Relaxed surfaces of Ni4GeSi3 (P21/m)

Miller indices refer to the conventional cell with roughly a = 5.3 Å, b = 3.3 Å, c = 11.4 Å, beta = 90.2°. A slab's termination, or an adsorbate's site, needn't be the most stable one. Unless it was free, the lattice is the bulk crystal's, which may come from another functional.

A (012) slab (8 Ge, 32 Ni and 24 Si atoms), relaxed in r2SCAN:
64
Lattice="5.1751 0 0 -0.0131 13.1242 0 0 0 24.5842" pbc="T T F"
Ge 4.29 12.19 6.931
Si 3.506 2.257 7.249
Si 4.279 5.554 7.162
Si 3.485 8.905 7.178
Ni 2.638 6.932 7.897
Ni 0.014 10.188 7.894
Ni 2.607 0.335 8.022
Ni 5.159 3.594 7.99
Ni 5.088 7.572 8.105
Ni 2.622 10.823 8.107
Ni 2.692 4.223 8.186
Ni 5.123 0.991 8.275
Si 1.619 8.869 8.812
Si 0.932 12.146 8.835
Si 1.643 2.303 8.907
Ge 0.974 5.615 8.862
Si 3.56 7.383 9.902
Ge 4.183 10.674 9.9
Si 3.557 0.825 9.978
Si 4.199 4.094 9.961
Ni 0.039 2.145 10.735
Ni 2.586 5.465 10.732
Ni 0.066 8.687 10.65
Ni 2.501 12.034 10.714
Ni 2.555 9.266 10.94
Ni 2.64 2.714 11.021
Ni 5.114 6.044 11.028
Ni 5.15 12.597 11.02
Si 1.643 0.786 11.817
Ge 0.963 4.086 11.847
Si 1.63 7.341 11.78
Si 0.954 10.637 11.783
Ge 4.199 9.038 12.737
Si 4.208 2.487 12.801
Si 3.532 5.783 12.804
Si 3.519 12.338 12.767
Ni 0.012 0.527 13.565
Ni 2.607 3.858 13.644
Ni 0.049 7.081 13.556
Ni 2.522 10.41 13.564
Ni 5.124 10.979 13.85
Ni 2.661 1.09 13.871
Ni 5.096 4.437 13.934
Ni 2.576 7.66 13.852
Si 0.963 9.03 14.624
Si 1.605 12.299 14.606
Ge 0.979 2.45 14.684
Si 1.602 5.741 14.682
Si 4.23 0.978 15.749
Ge 4.188 7.509 15.722
Si 3.519 10.821 15.678
Si 3.543 4.256 15.772
Ni 0.039 12.134 16.309
Ni 2.47 8.901 16.398
Ni 2.54 2.302 16.477
Ni 0.074 5.552 16.479
Ni 0.003 9.53 16.594
Ni 2.555 12.79 16.562
Ni 5.148 2.936 16.69
Ni 2.524 6.192 16.688
Si 1.656 10.867 17.335
Si 1.677 4.219 17.406
Si 0.883 7.57 17.422
Ge 0.872 0.934 17.653

A (212) slab (12 Ge, 48 Ni and 36 Si atoms), relaxed in r2SCAN:
96
Lattice="8.4789 0 0 -3.1667 12.001 0 0 0 24.7575" pbc="T T F"
Ge 1.955 5.778 7.028
Si 7.779 0.197 7.26
Si 1.041 2.147 7.493
Si 3.716 8.065 7.455
Si 3.432 1.229 7.583
Ni 7.236 2.57 7.649
Ni 4.252 5.811 7.61
Si 6.135 7.266 7.598
Ni 1.509 8.705 7.604
Ni -1.655 11.862 7.593
Ni 5.509 9.524 7.731
Ni 2.907 3.526 7.809
Ni -0.083 6.659 7.812
Ge -0.519 9.847 7.75
Ni 5.643 0.579 7.914
Si 5.3 3.845 7.962
Ge -0.665 4.611 8.624
Si 1.974 10.6 8.734
Ni 4.536 2.189 9.439
Ni 1.642 5.251 9.446
Ni -1.185 8.168 9.447
Ni 4.247 11.264 9.414
Ni 5.989 5.884 9.529
Si 1.124 7.538 9.488
Ni 0.187 11.858 9.527
Si 0.935 0.523 9.602
Si 6.886 1.522 9.577
Si 3.598 6.533 9.579
Ni 3.083 8.829 9.611
Ni 0.425 2.808 9.696
Si 2.684 3.353 10.074
Ge 5.381 9.338 10.056
Si -0.601 10.059 10.71
Ge 5.227 4.053 10.77
Ni -0.902 4.562 11.249
Ni 1.693 10.571 11.219
Ni 2.004 1.504 11.32
Ni 4.693 7.469 11.343
Si 4.301 0.841 11.365
Si -1.514 6.838 11.362
Ni 3.27 5.22 11.486
Si 0.961 5.878 11.514
Ni -2.533 11.196 11.501
Si 3.61 11.845 11.527
Ni 0.378 8.164 11.558
Ni 6.226 2.127 11.668
Si 0.061 2.641 11.999
Ge 2.732 8.636 11.986
Ge 2.581 3.365 12.771
Si 5.251 9.36 12.758
Ni -0.914 9.874 13.089
Si 1.703 0.156 13.231
Ni 4.934 3.837 13.2
Si 4.351 6.123 13.243
Ni 7.845 0.805 13.256
Ni 2.042 6.781 13.272
Ni 0.619 4.532 13.415
Si 6.827 5.163 13.395
Ni 3.308 10.497 13.437
Si 1.011 11.16 13.393
Ni 3.62 1.43 13.538
Ni 6.214 7.439 13.508
Si 5.913 1.942 14.047
Ge 0.086 7.948 13.988
Ge -0.069 2.663 14.702
Si 2.629 8.648 14.683
Ni 2.229 3.172 15.146
Ni 4.887 9.193 15.062
Ni 5.125 0.143 15.231
Si 1.714 5.468 15.178
Ni -0.677 6.117 15.228
Si -1.574 10.479 15.18
Si 4.377 11.478 15.156
Ni 1.066 0.737 15.344
Ni 6.498 3.833 15.31
Si 4.188 4.463 15.27
Ni 3.67 6.75 15.311
Ni 0.776 9.812 15.318
Si 3.338 1.401 16.024
Ge 5.978 7.39 16.133
Si 0.012 8.156 16.795
Ni -0.331 11.422 16.843
Ni 5.395 5.342 16.946
Ni 2.406 8.475 16.949
Ge 5.831 2.154 17.007
Ni -0.197 2.477 17.026
Ni 1.06 6.19 17.148
Ni -1.924 9.431 17.109
Ni 6.967 0.139 17.164
Ni 3.803 3.296 17.153
Si -0.823 4.735 17.16
Si 1.88 10.773 17.175
Si 1.596 3.936 17.303
Si 4.271 9.854 17.265
Si -2.467 11.804 17.498
Ge 3.357 6.223 17.729

A (21-2) slab (12 Ge, 48 Ni and 36 Si atoms), relaxed in r2SCAN:
96
Lattice="8.4789 0 0 3.1507 11.9939 0 0 0 24.7986" pbc="T T F"
Si 4.113 4.505 7.231
Si 9.858 11.07 7.234
Ge 3.128 8.556 7.282
Ge 8.282 3.51 7.378
Si 5.818 2.528 7.5
Ni 6.296 4.882 7.529
Ni 9.297 7.974 7.607
Si 5.57 9.511 7.582
Ni 3.649 10.92 7.591
Ni 3.541 2.107 7.679
Ni 7.672 1.155 7.838
Ni 5.078 7.195 7.804
Ni 2.003 4.183 7.913
Ni 7.801 10.227 7.857
Si 1.615 0.831 8.047
Si 7.409 6.782 7.98
Si 4.081 0.174 8.736
Si 9.931 6.16 8.75
Ni 0.856 2.532 9.447
Ni 3.72 5.533 9.36
Ni 6.681 8.515 9.383
Ni 8.139 4.926 9.502
Ge 9.025 9.185 9.53
Ni 5.421 10.932 9.501
Ni 9.503 11.552 9.497
Si 3.164 3.206 9.566
Ge 5.742 4.24 9.612
Si 3.017 10.219 9.564
Ni 5.166 1.903 9.732
Ni 2.568 7.894 9.684
Si 7.473 1.405 10.106
Si 4.81 7.407 10.061
Si 7.305 6.717 10.739
Si 1.479 0.701 10.768
Ni 9.577 6.24 11.219
Ni 3.807 0.235 11.265
Si 9.035 3.886 11.348
Ni 4.048 9.192 11.321
Ni 6.778 3.194 11.385
Ge 6.374 9.875 11.362
Ge 3.049 4.934 11.527
Ni 5.393 5.626 11.521
Ni 11.179 11.574 11.477
Ni 2.475 2.563 11.639
Si 8.86 10.907 11.572
Ni 8.325 8.559 11.683
Si 4.815 2.114 12.047
Si 2.154 8.072 12.027
Si 7.321 1.38 12.751
Si 4.653 7.416 12.771
Ni 6.962 6.929 13.115
Ni 1.182 0.931 13.16
Si 6.427 4.581 13.226
Ni 4.108 3.914 13.321
Ni 9.894 9.862 13.278
Ge 3.759 10.554 13.272
Ni 5.358 0.3 13.414
Ge 8.913 5.613 13.436
Ni 8.329 3.259 13.534
Ni 2.76 6.295 13.478
Si 6.252 11.601 13.451
Ni 5.71 9.248 13.579
Si 2.178 2.793 14.031
Si 7.982 8.77 14.059
Si 4.663 2.089 14.692
Si 10.477 8.081 14.738
Ni 6.97 1.591 15.067
Ni 4.24 7.594 15.114
Si 0.493 0.288 15.232
Si 3.791 5.269 15.235
Ge 9.545 11.248 15.187
Ni 5.784 3.936 15.301
Ni 1.387 4.556 15.298
Ge 6.262 6.303 15.268
Ni 7.148 10.561 15.296
Ni 2.802 0.962 15.352
Ni 8.606 6.973 15.416
Ni 3.088 9.955 15.439
Si 5.356 9.328 16.048
Si 8.055 3.32 16.063
Si 2.043 2.663 16.752
Si 7.877 8.706 16.819
Ni 7.486 5.261 16.941
Ni 4.805 11.304 16.886
Ni 4.464 2.339 16.961
Ni 10.209 8.293 16.995
Ni 8.595 1.387 17.12
Ni 3.159 4.568 17.208
Si 9.717 5.977 17.216
Ni 5.99 7.514 17.192
Si 6.318 0.966 17.299
Ni 8.991 10.606 17.27
Ge 7.005 11.978 17.42
Ge 3.68 6.932 17.517
Si 5.429 4.418 17.565
Si 11.173 10.983 17.568

A (211) slab (12 Ge, 48 Ni and 36 Si atoms), relaxed in r2SCAN:
96
Lattice="8.4789 0 0 2.6521 11.462 0 0 0 26.442" pbc="T T F"
Ge 2.066 4.674 7.023
Si 6.298 5.891 7.453
Ni 4.311 4.788 7.588
Ni 8.526 5.667 7.582
Si 1.071 1.325 8.078
Ni 7.275 1.732 8.14
Ni 2.925 2.694 8.151
Si 5.258 2.853 8.204
Si 10.438 10.621 8.169
Si 3.469 0.417 8.285
Ni 4.204 10.598 8.499
Ni 8.333 11.334 8.714
Ge 7.685 3.967 8.818
Si 9.589 7.074 8.895
Ni 7.27 7.393 8.944
Ni 2.913 8.447 9.01
Ge 5.346 8.677 9.003
Si 3.488 6.137 9.168
Ni 1.618 4.705 9.427
Ni 5.752 5.3 9.614
Si 7.764 9.49 9.816
Ni 4.473 1.641 10.041
Ni 8.855 2.328 10.107
Si 6.864 1.047 10.23
Si 0.888 0.055 10.382
Si 2.642 2.968 10.386
Ni 5.985 10.848 10.437
Ni 10.005 10.244 10.469
Ni 4.642 7.218 10.887
Si 6.939 6.535 11.046
Ni 8.827 7.878 11.007
Ge 5.171 3.665 11.067
Si 9.429 5.644 11.348
Ni 7.556 4.293 11.382
Ni 3.28 5.051 11.403
Ge 2.698 8.444 11.362
Ni 2.011 1.318 11.885
Si 5.214 9.268 11.871
Si 4.286 0.639 12.118
Ni 6.22 1.966 12.21
Ni 7.524 9.85 12.292
Si 8.553 2.535 12.415
Ni 3.286 10.521 12.473
Si 9.422 11.154 12.457
Ni 2.035 6.829 12.947
Ge 2.593 3.415 13.029
Ni 6.215 7.534 12.964
Si 4.327 6.216 13.059
Si 6.804 5.246 13.383
Ge 8.538 8.047 13.413
Ni 4.916 3.928 13.478
Ni 9.096 4.633 13.495
Si 1.709 0.308 13.985
Ni 7.845 0.941 13.97
Si 2.578 8.927 14.028
Ni 3.607 1.612 14.15
Ni 4.911 9.496 14.232
Si 6.845 10.823 14.324
Si 5.916 2.194 14.571
Ni 9.12 10.144 14.557
Ni 7.851 6.411 15.039
Ge 8.433 3.018 15.08
Si 1.702 5.818 15.094
Ni 3.575 7.169 15.06
Ni 2.304 3.584 15.435
Si 4.192 4.927 15.396
Ge 5.959 7.797 15.375
Ni 6.489 4.244 15.555
Ni 5.146 0.615 16.005
Ni 1.126 1.218 15.973
Si 8.489 8.494 16.056
Si 10.242 11.407 16.061
Si 4.267 10.415 16.212
Ni 2.276 9.134 16.335
Ni 6.658 9.821 16.401
Si 3.367 1.972 16.626
Ni 5.379 6.162 16.828
Ni 9.513 6.757 17.015
Si 7.643 5.325 17.274
Ge 5.785 2.785 17.439
Ni 8.218 3.015 17.432
Ni 3.861 4.069 17.498
Si 1.542 4.388 17.547
Ge 3.446 7.495 17.625
Ni 2.798 0.128 17.728
Ni 6.927 0.864 17.943
Si 5.873 8.609 18.238
Si 7.662 11.045 18.157
Si 0.693 0.841 18.273
Ni 8.206 8.768 18.291
Ni 3.856 9.73 18.302
Si 10.06 10.137 18.364
Ni 2.605 5.795 18.86
Ni 6.82 6.674 18.854
Si 4.833 5.571 18.989
Ge 9.065 6.788 19.419

A (11-2) slab (10 Ge, 40 Ni and 30 Si atoms), relaxed in r2SCAN:
80
Lattice="6.1692 0 0 2.5022 12.6015 0 0 0 26.3727" pbc="T T F"
Ni 2.305 4.058 7.492
Ni 6.514 10.482 7.507
Ge 6.217 3.617 7.567
Si 4.389 9.915 7.828
Si 2.339 6.18 8.047
Ni 4.499 5.209 8.107
Si 6.081 6.823 8.128
Si 6.684 12.57 8.091
Si 1.749 0.617 8.17
Ni 2.7 11.554 8.177
Ge 2.041 9.161 8.314
Ni 5.737 1.47 8.448
Ni 3.911 7.729 8.39
Si 3.917 2.88 8.491
Ni 5.99 8.824 9.272
Ni 1.687 2.57 9.351
Ni 6.949 5.103 9.505
Ni 5.059 11.442 9.486
Ge 4.692 4.782 10.327
Si 2.847 11.083 10.331
Ni 2.896 6.327 10.424
Ni 4.763 0.036 10.484
Si 2.467 0.797 10.702
Si 6.162 1.806 10.681
Si 6.827 7.1 10.663
Si 4.333 8.076 10.65
Ni 2.107 8.843 10.809
Ni 3.879 2.553 10.857
Si 2.152 4.117 11.025
Ge 6.503 10.401 11.011
Ni 4.201 10.062 11.823
Ni 6.097 3.784 11.869
Ni 0.738 0.042 12.073
Ni 5.16 6.36 12.096
Ge 2.854 6.008 12.768
Si 7.17 12.304 12.776
Ni 2.928 1.246 13.021
Ni 7.247 7.547 12.993
Si 4.351 2.995 13.15
Si 2.503 9.285 13.139
Si 0.675 2.037 13.223
Si 5.026 8.348 13.234
Ni 2.098 3.786 13.352
Ni 6.451 10.086 13.38
Si 6.528 5.329 13.596
Ge 4.674 11.625 13.605
Ni 4.288 4.99 14.299
Ni 2.369 11.273 14.277
Ni 5.099 1.247 14.503
Ni 3.328 7.571 14.55
Si 2.874 0.915 15.348
Ge 7.195 7.232 15.362
Ni 1.147 2.478 15.515
Ni 5.422 8.79 15.564
Si 5.033 3.226 15.692
Si 2.559 4.234 15.671
Si 3.196 9.558 15.722
Si 6.871 10.534 15.71
Ni 6.433 4.996 15.889
Ni 4.633 11.307 15.948
Ge 0.334 0.249 16.046
Si 4.681 6.55 16.042
Ni 2.47 6.191 16.887
Ni 6.749 12.53 16.867
Ni 3.34 2.462 17.022
Ni 7.708 8.809 17.101
Si 1.11 2.152 17.882
Ni 5.459 3.562 17.925
Ni 3.617 9.904 17.983
Ge 5.488 8.472 18.059
Si 3.277 4.414 18.203
Ni 4.829 6.079 18.196
Si 7.617 10.81 18.245
Si 7.014 5.063 18.282
Si 5.19 11.453 18.325
Ni 3.03 12.424 18.266
Si 3.14 7.718 18.545
Ge 4.979 1.415 18.806
Ni 2.722 0.973 18.881
Ni 7.184 7.152 18.865

A (213) slab (12 Ge, 48 Ni and 36 Si atoms), relaxed in r2SCAN:
96
Lattice="8.4789 0 0 -0.5066 12.8481 0 0 0 24.9126" pbc="T T F"
Ge 5.195 4.71 7.18
Ni 7.917 12.031 7.44
Si 6.161 0.093 7.53
Ni 6.235 2.371 7.694
Ni 7.47 4.562 7.731
Si 0.889 5.869 7.88
Si 0.017 2.558 7.994
Si 6.946 6.826 7.962
Ni 3.081 5.177 8.054
Si 7.787 9.981 8.071
Ni 4.701 7.317 8.157
Ni 0.347 8.073 8.408
Ge 2.492 2.99 8.505
Ge 2.743 8.561 8.479
Ni 1.555 10.564 8.506
Si 3.597 11.785 8.715
Si 1.094 12.822 8.79
Ni 5.973 11.15 8.867
Ni 7.747 0.681 9.134
Ni 3.6 1.141 9.288
Ni 4.814 3.66 9.419
Si 5.167 9.122 9.506
Ni 0.719 4.268 9.634
Si 5.823 1.707 9.814
Si 6.777 4.905 9.798
Si 4.277 5.885 9.814
Ni 2.01 6.592 9.835
Ni 6.225 7.155 10.178
Ni 7.402 9.586 10.38
Ni 3.277 10.195 10.481
Si 0.912 10.83 10.639
Ge -0.067 2.311 10.676
Ge 0.077 7.591 10.7
Ni 4.645 12.501 10.675
Si 6.96 11.851 10.796
Ni 0.949 0.225 11.103
Ni 2.251 2.714 11.161
Si 3.221 0.675 11.503
Ni 6.419 3.327 11.489
Si 4.12 3.974 11.548
Si 2.578 8.248 11.46
Si 1.662 4.978 11.557
Ni 7.842 5.578 11.693
Ni 3.55 6.257 11.934
Ni 4.919 8.687 11.906
Ge 5.727 1.269 12.422
Ni 0.662 9.245 12.392
Si 4.317 10.895 12.35
Ge 5.903 6.666 12.49
Ni 1.982 11.538 12.521
Si 6.806 9.888 12.562
Ni 8.079 1.678 12.978
Ni 6.204 12.096 13.007
Ni 3.788 2.357 13.219
Si 1.488 2.957 13.355
Si 7.51 3.961 13.365
Ni 5.21 4.608 13.424
Si -0.07 7.26 13.41
Si 0.066 12.535 13.453
Ni 0.899 5.221 13.751
Ni 2.202 7.709 13.809
Si 4.163 8.932 14.117
Ge 3.073 0.344 14.213
Ge 3.218 5.624 14.237
Ni 6.478 8.282 14.238
Si 1.732 9.953 14.274
Ni 7.846 10.588 14.431
Ni 3.721 11.197 14.533
Ni 5.404 0.78 14.734
Ni 1.141 1.343 15.077
Si 7.353 2.05 15.098
Si 4.853 3.03 15.115
Si 5.807 6.228 15.098
Ni 2.432 3.667 15.279
Si 5.956 11.661 15.407
Ni 6.815 4.275 15.494
Ni 8.03 6.794 15.624
Ni 3.882 7.254 15.778
Ni 5.15 9.633 16.045
Si 1.55 7.961 16.123
Si 7.526 8.998 16.198
Ge 0.658 4.945 16.408
Ni 1.089 10.219 16.406
Ge -0.099 12.222 16.434
Ni 2.297 12.71 16.504
Ni 6.929 0.618 16.755
Si 3.336 10.802 16.841
Ni 0.07 2.758 16.858
Si 3.134 5.377 16.918
Si 4.683 1.109 16.951
Si 2.262 2.066 17.033
Ni 4.159 3.373 17.181
Ni 5.395 5.564 17.218
Si 5.469 7.842 17.382
Ni 3.206 8.752 17.473
Ge 6.435 3.225 17.733

A (112) slab (10 Ge, 40 Ni and 30 Si atoms), relaxed in r2SCAN:
80
Lattice="6.1692 0 0 -2.5243 12.6078 0 0 0 26.3073" pbc="T T F"
Ni 3.729 6.642 7.447
Ni 1.881 0.318 7.493
Si 5.872 0.763 7.809
Ge 3.813 4.428 7.831
Si 1.55 7.109 7.756
Ge 3.239 10.131 7.896
Ni -0.142 5.501 8.138
Si -0.526 10.824 8.071
Si 1.368 3.804 8.154
Ni 1.629 11.818 8.156
Ni 0.993 9.241 8.336
Ni 5.388 2.897 8.407
Si -0.776 7.773 8.417
Si 3.556 1.465 8.459
Ni 1.314 1.813 9.319
Ni 3.178 8.132 9.262
Ni 2.205 5.642 9.458
Ni -2.125 11.923 9.536
Si -0.011 5.96 10.3
Si 1.805 12.237 10.316
Ni 4.45 4.426 10.434
Ni 0.036 10.74 10.448
Si -0.373 2.614 10.643
Ge 1.461 8.914 10.618
Si 3.946 9.926 10.63
Ge 2.162 3.639 10.687
Ni 3.574 1.801 10.809
Ni -0.838 8.137 10.754
Si 1.829 0.277 11.022
Si 3.65 6.569 10.953
Ni 5.725 0.589 11.8
Ni 1.422 6.864 11.799
Ni 0.403 4.431 12.062
Ni 2.254 10.711 12.069
Si 4.323 4.732 12.729
Si -0.029 11.027 12.743
Ni 2.62 3.2 13.046
Ni -1.784 9.526 12.968
Si 3.987 1.394 13.105
Ge -0.357 7.702 13.089
Ge 0.346 2.385 13.219
Si 2.172 8.693 13.202
Ni 1.773 0.561 13.339
Ni 3.538 6.887 13.262
Si 1.835 5.355 13.578
Si 3.663 11.668 13.565
Ni -0.414 5.656 14.245
Ni 1.38 11.984 14.239
Ni 4.736 3.223 14.508
Ni 0.433 9.498 14.508
Si -1.84 9.81 15.286
Si 2.509 3.518 15.355
Ni 2.584 8.286 15.498
Ni 0.827 1.95 15.553
Ge 3.997 6.448 15.621
Si 2.212 0.161 15.678
Ge 4.697 1.173 15.689
Si 0.362 7.473 15.664
Ni 1.708 5.661 15.874
Ni 3.598 11.954 15.859
Si 0 4.127 16.008
Si 1.829 10.458 15.991
Ni 3.953 4.445 16.849
Ni -0.41 10.772 16.772
Ni 2.981 1.955 17.045
Ni -1.325 8.274 16.988
Si 2.602 8.622 17.848
Si 0.765 2.314 17.89
Ni 0.771 7.19 17.901
Ni 5.165 0.846 17.972
Ni 0.131 4.586 18.169
Si 4.79 6.283 18.153
Ni 2.004 10.877 18.151
Si -2.01 11.87 18.236
Ge 0.395 12.564 18.411
Ge 2.345 5.659 18.477
Si 0.287 9.324 18.498
Si 4.609 2.978 18.551
Ni -1.892 9.769 18.815
Ni 2.429 3.445 18.86

A (014) slab (10 Ge, 40 Ni and 30 Si atoms), relaxed in r2SCAN:
80
Lattice="5.1751 0 0 -0.0131 17.5377 0 0 0 24.4104" pbc="T T F"
Si 3.505 1.271 7.215
Si 3.51 10.059 7.159
Ni 2.479 8.067 7.36
Ni 2.47 16.799 7.443
Ge 0.77 6.42 7.573
Ni 5.091 8.617 7.698
Ni 5.104 17.401 7.745
Si 0.756 15.312 7.841
Ge 4.284 13.489 7.901
Si 4.32 4.65 8.098
Ni -0.005 11.265 8.145
Ni 5.151 2.458 8.226
Ni 2.642 11.747 8.508
Ni 2.717 2.954 8.574
Si 1.606 0.925 8.743
Si 1.581 9.704 8.668
Ni 2.578 5.689 9.174
Si 3.614 7.711 9.182
Ni 2.51 14.446 9.195
Si 3.664 16.408 9.216
Si 0.998 12.7 9.715
Ge 1.016 3.96 9.775
Ni 5.113 6.076 9.886
Ni 5.144 14.742 9.973
Si 4.178 2.087 10.231
Ge 4.167 10.895 10.19
Ni 0.072 8.768 10.316
Ni 0.039 17.519 10.379
Ni 2.652 0.377 10.816
Ni 2.556 9.195 10.771
Si 1.648 7.086 10.884
Si 1.639 15.839 10.943
Si 3.503 5.248 11.313
Si 3.463 14.003 11.326
Ni 2.504 11.896 11.446
Ni 2.595 3.13 11.468
Ni 5.155 12.412 11.816
Ni 5.12 3.611 11.889
Ge 0.966 1.466 12.028
Si 0.929 10.26 11.982
Ge 4.196 8.355 12.382
Si 4.22 17.099 12.428
Ni 0.042 6.211 12.522
Ni -0.006 14.947 12.594
Ni 2.567 6.691 12.942
Ni 2.645 15.463 12.964
Si 1.659 4.574 13.097
Si 1.686 13.356 13.085
Si 3.514 2.735 13.526
Si 3.51 11.52 13.468
Ni 2.606 0.626 13.64
Ni 2.51 9.445 13.594
Ni 5.109 9.84 14.032
Ni 5.09 1.054 14.094
Si 0.984 7.734 14.179
Ge 0.981 16.464 14.221
Ni 0.005 12.617 14.437
Ni 0.049 3.746 14.524
Ge 4.146 5.861 14.635
Si 4.151 14.659 14.695
Si 1.548 2.11 15.228
Ni 2.584 4.132 15.236
Si 1.485 10.951 15.195
Ni 2.639 12.913 15.215
Si 3.581 0.117 15.742
Si 3.556 8.896 15.667
Ni 2.445 6.867 15.836
Ni 2.506 15.613 15.903
Ni 0.011 7.363 16.184
Si 0.842 5.171 16.313
Ni 5.154 16.094 16.265
Ge 0.865 13.87 16.51
Si 4.393 12.047 16.569
Ni 0.071 1.204 16.712
Ni 0.045 9.958 16.665
Ge 4.392 3.401 16.837
Ni 2.679 10.56 16.967
Ni 2.683 1.754 17.05
Si 1.657 8.55 17.195
Si 1.639 17.3 17.251

A (21-1) slab (12 Ge, 48 Ni and 36 Si atoms), relaxed in r2SCAN with the first 40 atoms held:
96
Lattice="8.4789 0 0 -2.6681 11.4583 0 0 0 26.4757" pbc="T T F"
Ni 0.953 2.153 10.963
Si 1.485 5.696 11.024
Ni 5.171 1.486 11.056
Si 3.244 2.792 11.074
Si 7.494 0.966 11.418
Ge 5.732 3.83 11.372
Ni 3.781 5.155 11.355
Ni -0.407 4.488 11.543
Ni -1.762 8.065 11.904
Si 1.484 0.128 12.029
Ni 2.528 7.398 12.093
Ge 0.577 8.723 12.075
Si 4.825 6.856 12.423
Si 3.065 9.761 12.373
Ni 1.138 11.067 12.391
Ni 5.357 10.4 12.484
Ni 6.772 2.518 12.98
Si -1.175 6.061 13.041
Ni 2.511 1.851 13.073
Si 0.584 3.156 13.091
Si 4.834 1.331 13.435
Ge 3.072 4.195 13.389
Ni 1.121 5.52 13.372
Ni 5.412 4.852 13.56
Ni 4.056 8.43 13.921
Si 7.302 0.493 14.046
Ni -0.132 7.762 14.109
Ge -2.083 9.087 14.092
Si 2.164 7.221 14.44
Si 0.405 10.126 14.39
Ni -1.522 11.431 14.408
Ni 2.696 10.764 14.501
Ni 4.112 2.883 14.997
Ni -0.149 2.216 15.09
Si 6.403 3.521 15.108
Si 4.643 6.426 15.058
Ge 0.412 4.56 15.406
Ni 6.94 5.885 15.388
Si 2.174 1.696 15.452
Ni 2.752 5.217 15.577
Si 6.858 4.797 7.187
Ge 2.607 3.341 7.283
Ni 0.608 4.547 7.461
Ni 4.877 3.765 7.657
Ge 5.861 8.072 7.826
Ni 3.601 7.336 8.002
Ni -0.676 6.679 8.145
Si 4.095 10.637 8.127
Si 1.648 6.266 8.331
Si -0.195 9.036 8.301
Ni -2.135 10.345 8.518
Ni 2.059 9.643 8.591
Si 5.897 2.266 8.918
Si 4.079 5.362 8.942
Ni 3.57 1.962 8.99
Ni 7.787 1.012 9.142
Ge -0.165 3.332 9.215
Si 1.682 0.67 9.264
Ni 6.391 4.81 9.434
Ni 2.191 4.159 9.584
Ni 0.861 7.732 9.933
Si 1.422 11.351 9.853
Ni 5.213 7.03 10.083
Ge 3.231 8.338 10.056
Si 5.687 9.344 10.346
Si -0.997 6.498 10.404
Ni -0.425 10.076 10.462
Ni 3.746 10.691 10.454
Ni 1.35 8.763 15.975
Si 4.659 0.858 16.057
Ni 5.751 8.122 16.065
Ge 3.752 9.457 16.085
Ni 6.976 0.34 16.372
Si -2.222 10.478 16.37
Ni 0.096 11.087 16.485
Si -0.443 7.461 16.616
Ni 1.571 3.229 16.899
Ni 5.772 2.57 16.987
Si 3.886 4.032 17.245
Si 1.964 6.722 17.24
Ni 4.285 6.373 17.357
Si -0.367 1.994 17.544
Ni 0.138 5.401 17.566
Ge 6.232 5.186 17.724
Ni -1.169 9.205 17.835
Ni 3.079 8.511 18.018
Si 2.017 1.073 18.148
Ni 4.379 0.707 18.307
Ge 1.074 9.771 18.335
Si 5.293 8.32 18.354
Si 3.575 10.771 18.412
Ni -2.637 11.383 18.368
Ni 3.061 2.845 18.934
Ni 7.317 3.551 18.86
Si 1.048 3.88 19.067
Si 5.269 2.639 19.24

A (210) slab (12 Ge, 48 Ni and 36 Si atoms), relaxed in r2SCAN:
96
Lattice="8.4789 0 0 -0.008 11.2754 0 0 0 25.8263" pbc="T T F"
Ge 5.272 3.576 6.997
Si 1.029 4.841 7.174
Si 5.247 9.336 7.19
Si 1.031 10.412 7.217
Ni 3.25 4.641 7.37
Ni 7.438 9.552 7.42
Ni 3.228 10.249 7.442
Ni 7.51 3.822 7.473
Ge 0.02 7.715 8.176
Ni 1.974 6.551 8.43
Ni 6.133 7.537 8.37
Si 4.28 0.604 8.475
Ni 1.929 0.887 8.456
Ni 6.175 1.867 8.453
Si 0.013 2.107 8.455
Si 4.29 6.237 8.454
Ge 2.41 3.188 8.891
Si 6.655 5.295 8.905
Si 2.338 8.846 8.914
Si 6.585 10.9 8.953
Ni 4.771 3.962 9.395
Ni 0.452 4.589 9.416
Ni 4.628 9.564 9.442
Ni 0.394 10.228 9.462
Ni 7.705 1.045 10.436
Ni 3.513 1.737 10.433
Ni 7.796 6.694 10.387
Ni 3.468 7.375 10.351
Si 5.81 2.395 10.627
Si 1.608 6.05 10.642
Ge 5.84 8.005 10.637
Si 1.583 0.429 10.658
Ge 8.344 3.226 11.12
Si 4.104 5.248 11.086
Si 8.34 8.86 11.105
Si 4.085 10.883 11.127
Ni 2.249 3.901 11.342
Ni 6.442 4.624 11.272
Ni 2.209 9.537 11.26
Ni 6.466 10.235 11.325
Ni 5.184 1.054 12.419
Ni 0.903 7.357 12.385
Ni 0.961 1.717 12.459
Ni 5.192 6.665 12.465
Si 7.485 0.472 12.716
Si 3.241 2.334 12.682
Si 7.477 6.097 12.672
Ge 3.228 7.96 12.68
Ge 5.742 3.309 13.147
Si 5.729 8.936 13.144
Si 1.485 10.797 13.11
Si 1.493 5.173 13.155
Ni 8.066 3.913 13.441
Ni 3.777 4.605 13.361
Ni 8.008 9.553 13.367
Ni 3.786 10.215 13.407
Ni 2.503 1.035 14.501
Ni 6.721 7.369 14.484
Ni 6.761 1.732 14.566
Ni 2.528 6.646 14.554
Si 4.884 0.386 14.7
Si 0.629 2.409 14.721
Si 4.865 6.022 14.74
Ge 0.625 8.044 14.706
Ge 3.129 3.264 15.189
Si 7.362 5.22 15.184
Si 3.159 8.874 15.2
Si 7.386 10.84 15.169
Ni 1.173 4.576 15.44
Ni 5.456 9.533 15.393
Ni 1.265 10.225 15.391
Ni 5.502 3.895 15.475
Ni 0.097 1.041 16.364
Ni 4.342 1.706 16.385
Ni 0.039 6.68 16.411
Ni 4.198 7.308 16.432
Si 2.384 0.37 16.873
Si 6.632 2.423 16.912
Si 2.315 5.975 16.921
Ge 6.559 8.082 16.935
Ni 6.996 4.719 17.396
Si 4.68 5.032 17.373
Si 0.478 9.162 17.371
Ni 2.794 9.403 17.374
Ni 7.04 10.383 17.37
Si 4.689 10.666 17.351
Ni 2.837 3.733 17.456
Ge 0.471 3.554 17.65
Ni 5.741 1.02 18.385
Ni 1.532 1.718 18.407
Ni 1.459 7.448 18.353
Ni 5.72 6.629 18.457
Si 7.939 0.858 18.61
Si 3.722 1.934 18.637
Si 7.941 6.429 18.653
Ge 3.698 7.694 18.83
